Relaxed surfaces of ScAsS (P4/nmm)

Miller indices refer to the conventional cell with roughly a = 3.6 Å, c = 8.9 Å. A slab's termination, or an adsorbate's site, needn't be the most stable one. Unless it was free, the lattice is the bulk crystal's, which may come from another functional.

A (102) slab (10 As, 10 S and 10 Sc atoms), relaxed in r2SCAN with the first 12 atoms held:
30
Lattice="3.612 0 0 0 11.6573 0 0 0 28.8063" pbc="T T F"
S 2.709 8.755 11.661
As 0.903 0.472 12.024
Sc 2.709 4.435 12.852
Sc 0.903 7.688 13.12
As 2.709 11.651 13.947
S 0.903 3.368 14.311
S 2.709 6.517 14.496
As 0.903 9.891 14.859
Sc 2.709 2.196 15.687
Sc 0.903 5.45 15.954
As 2.709 9.412 16.782
S 0.903 1.13 17.145
As 0.903 3.24 7.349
S 0.903 7.818 8.656
As 2.709 4.008 8.801
S 2.709 11.206 8.862
Sc 0.903 1.348 9.3
Sc 2.709 6.754 9.945
Sc 0.903 9.867 10.144
As 2.709 2.468 10.976
S 0.903 5.654 11.489
S 2.709 4.23 17.317
As 0.903 7.416 17.83
Sc 2.709 0.018 18.662
Sc 0.903 3.131 18.862
Sc 2.709 8.536 19.506
S 0.903 10.336 19.945
As 0.903 5.876 20.006
S 2.709 2.067 20.15
As 2.709 6.644 21.458
